Relaxed point defects in TaCuAu2Te4 (P-42m)

Each is one defect in a periodic cell, named by the atoms that it adds and removes. Nearby atoms may have rearranged, and its site needn't be the most stable one. Unless it was free, the lattice is the bulk crystal's, which may come from another functional.

One interstitial H atom (Au12Cu6HTa6Te24, charge -1), loosely relaxed in r2SCAN+rVV10:
49
Lattice="6.1567 6.1567 -5.9924 -6.1567 -6.1567 -5.9924 -12.3135 6.1567 0" pbc="T T T"
Te -1.536 -1.534 -10.38
Te -4.629 1.534 -10.387
Te 1.532 1.539 -10.429
Te -7.705 4.62 -10.395
Cu -6.159 0.024 -8.979
Cu -12.287 6.171 -9.022
Cu -6.18 6.158 -9.006
Te -1.649 1.589 -7.708
Te -10.715 4.495 -7.706
Te -4.599 -1.484 -7.596
Te -13.809 1.559 -7.596
Te -7.688 1.562 -7.601
Te -4.624 4.637 -7.631
Te 1.495 4.598 -7.583
Te -7.73 7.634 -7.587
H -11.245 7.215 -7.243
Ta -12.241 6.224 -6.196
Au -6.171 -3.075 -6.067
Au -15.398 -0.01 -6.058
Au -2.83 -0.056 -5.962
Ta -12.319 -0.006 -6.005
Au -9.24 0.04 -5.966
Ta -6.165 -0.003 -5.999
Au -6.1 3.065 -5.983
Au -0.13 3.092 -5.969
Au -12.379 3.325 -5.974
Ta -6.166 6.135 -5.986
Au -3.084 6.181 -6.013
Ta -0.025 6.152 -5.988
Au 3.077 6.156 -6.016
Au -6.18 9.237 -6.047
Au -9.23 6.017 -5.947
Te -7.689 -1.542 -4.39
Te -4.574 1.471 -4.407
Te 1.514 1.518 -4.385
Te -10.848 1.57 -4.408
Te -4.637 7.712 -4.4
Te -7.641 4.589 -4.332
Te -1.57 4.661 -4.339
Te -14.013 4.453 -4.207
Cu -0.069 -0.059 -3.168
Cu -6.138 -0.02 -3.013
Cu -6.133 6.175 -2.99
Te -1.529 1.502 -1.673
Te -10.819 4.638 -1.678
Te -7.676 1.529 -1.649
Te -4.59 4.641 -1.625
Ta -0.015 -0.009 -0.028
Au -6.146 3.09 -0.038

One interstitial H atom (Au12Cu6HTa6Te24, atomic moments summing to 0.7 μB), loosely relaxed in r2SCAN+rVV10:
49
Lattice="6.1567 6.1567 -5.9924 -6.1567 -6.1567 -5.9924 -12.3135 6.1567 0" pbc="T T T"
Te -4.628 1.539 -10.378
Te -7.693 4.618 -10.377
Te -1.455 -1.453 -10.314
Cu -6.167 0.025 -8.993
Cu -6.185 6.166 -8.988
Cu 0.137 0.139 -8.934
Te -4.627 -1.51 -7.633
Te -13.839 1.524 -7.634
Te -7.692 1.55 -7.605
Te -1.702 1.592 -7.645
Te -10.722 4.455 -7.644
Te -4.627 4.638 -7.624
Te 1.532 4.603 -7.586
Te -7.72 7.677 -7.587
H -11.45 7.017 -7.516
Ta 0.014 0.016 -6.161
Au -6.183 -3.061 -6.056
Ta -6.135 -6.128 -6.008
Au -15.383 -0.032 -6.038
Ta -12.315 -0.003 -6.001
Au -9.234 0.023 -5.975
Ta -6.16 0.002 -5.998
Au -3.032 -0.033 -5.969
Au -12.356 3.115 -5.982
Au -6.126 3.075 -5.997
Au -0.117 3.097 -6.019
Au -9.226 6.033 -5.999
Au 3.093 6.144 -5.973
Ta -6.164 6.15 -5.987
Au -3.082 6.175 -6.003
Ta -0.01 6.152 -5.989
Au -6.181 9.251 -5.994
Te -4.562 -4.557 -4.461
Te 1.507 1.512 -4.466
Te -7.686 -1.536 -4.379
Te -10.807 1.542 -4.37
Te -4.61 1.512 -4.373
Te -1.56 4.649 -4.352
Te -4.627 7.703 -4.386
Te -13.875 4.592 -4.35
Te -7.658 4.598 -4.345
Cu -0.015 -0.003 -3.078
Cu -6.137 -0.023 -2.997
Cu -6.131 6.157 -3
Te -10.809 4.629 -1.653
Te -7.679 1.525 -1.638
Te -1.539 1.513 -1.65
Te -4.598 4.633 -1.621
Au -6.151 3.084 -0.031

One interstitial H atom (Au24Cu12HTa12Te48, charge +1), relaxed in r2SCAN+rVV10:
97
Lattice="6.1567 6.1567 -11.9848 -12.3135 -6.1567 -5.9924 -6.1567 12.3135 -5.9924" pbc="T T T"
Te -7.684 7.699 -19.595
Te -10.769 10.774 -19.571
Te -7.678 13.833 -19.599
Au -6.241 3.129 -18.072
Au -9.247 6.174 -17.988
Ta -6.158 6.173 -17.972
Au -12.333 9.233 -17.971
Au -6.154 9.244 -17.97
Au -9.228 12.329 -17.954
Ta -6.154 12.309 -17.968
Au -3.072 12.346 -17.969
Te -7.706 4.644 -16.356
Te -10.791 7.689 -16.351
Te -1.534 10.796 -16.356
Te -1.555 16.936 -16.352
Te -4.818 1.637 -16.278
Te -4.634 7.686 -16.343
Te -7.683 10.786 -16.341
Te -4.641 13.847 -16.344
Cu -12.306 6.141 -14.992
Cu -6.16 6.146 -14.981
Cu -0.007 6.165 -14.979
Cu -6.162 12.311 -14.967
Cu -0.012 12.319 -14.986
Cu -6.177 -0.059 -14.936
Te -7.684 1.517 -13.589
Te -10.775 4.637 -13.603
Te -4.626 4.638 -13.594
Te 1.512 4.626 -13.608
Te -13.819 7.683 -13.631
Te -7.682 7.682 -13.606
Te -1.533 7.687 -13.606
Te -10.78 10.794 -13.595
Te -4.626 10.794 -13.599
Te 1.52 10.794 -13.613
Te -1.533 13.843 -13.606
Au -9.242 -0.019 -11.968
Ta -6.149 -0.004 -11.963
Au -12.301 3.057 -12.021
Au -6.157 3.084 -11.977
Au -0.011 3.08 -11.979
Ta -12.304 6.145 -11.981
Au -9.231 6.163 -11.972
Ta -6.157 6.161 -11.973
Au -3.076 6.171 -11.97
Ta -0.014 6.153 -11.978
Au 3.038 6.155 -11.97
Ta 6.085 6.173 -11.96
Au -12.32 9.238 -11.986
Au -6.156 9.237 -11.989
Au -0.004 9.239 -11.994
Ta -6.15 12.311 -11.969
Au -3.078 12.321 -11.973
Ta -0.005 12.314 -11.982
Au -15.395 6.251 -11.877
H -15.115 7.37 -10.687
Te -10.789 1.528 -10.362
Te -13.814 4.576 -10.355
Te -1.541 4.622 -10.354
Te -10.801 7.676 -10.359
Te -4.629 7.694 -10.356
Te -1.533 10.78 -10.36
Te -4.624 13.854 -10.352
Te -7.683 -1.528 -10.344
Te -4.631 1.535 -10.348
Te -7.683 4.635 -10.347
Te 1.508 7.688 -10.349
Te -7.67 10.777 -10.339
Cu -12.329 0.009 -8.989
Cu -6.16 0.004 -8.983
Cu -12.311 6.129 -8.981
Cu 0.002 6.13 -8.985
Cu -6.155 6.17 -8.982
Cu -6.133 12.316 -8.983
Te -10.785 -1.502 -7.625
Te -7.685 1.526 -7.606
Te -1.532 1.518 -7.597
Te -10.768 4.634 -7.599
Te -4.629 4.639 -7.611
Te 1.526 4.616 -7.605
Te -7.667 7.711 -7.607
Te -1.528 7.667 -7.625
Te -4.591 10.864 -7.516
Au -9.233 0.007 -5.971
Ta -6.158 -0.002 -5.983
Au -3.075 -0.002 -5.959
Au -6.162 3.089 -5.994
Au -0.015 3.078 -5.983
Ta -0.003 6.147 -5.986
Ta -6.15 6.164 -5.985
Au -3.077 6.161 -5.985
Au -6.135 9.239 -5.956
Te -7.687 -1.531 -4.356
Te -4.64 1.535 -4.365
Te -1.537 4.629 -4.358
Te -4.617 7.682 -4.347
Te -1.563 1.494 -1.639
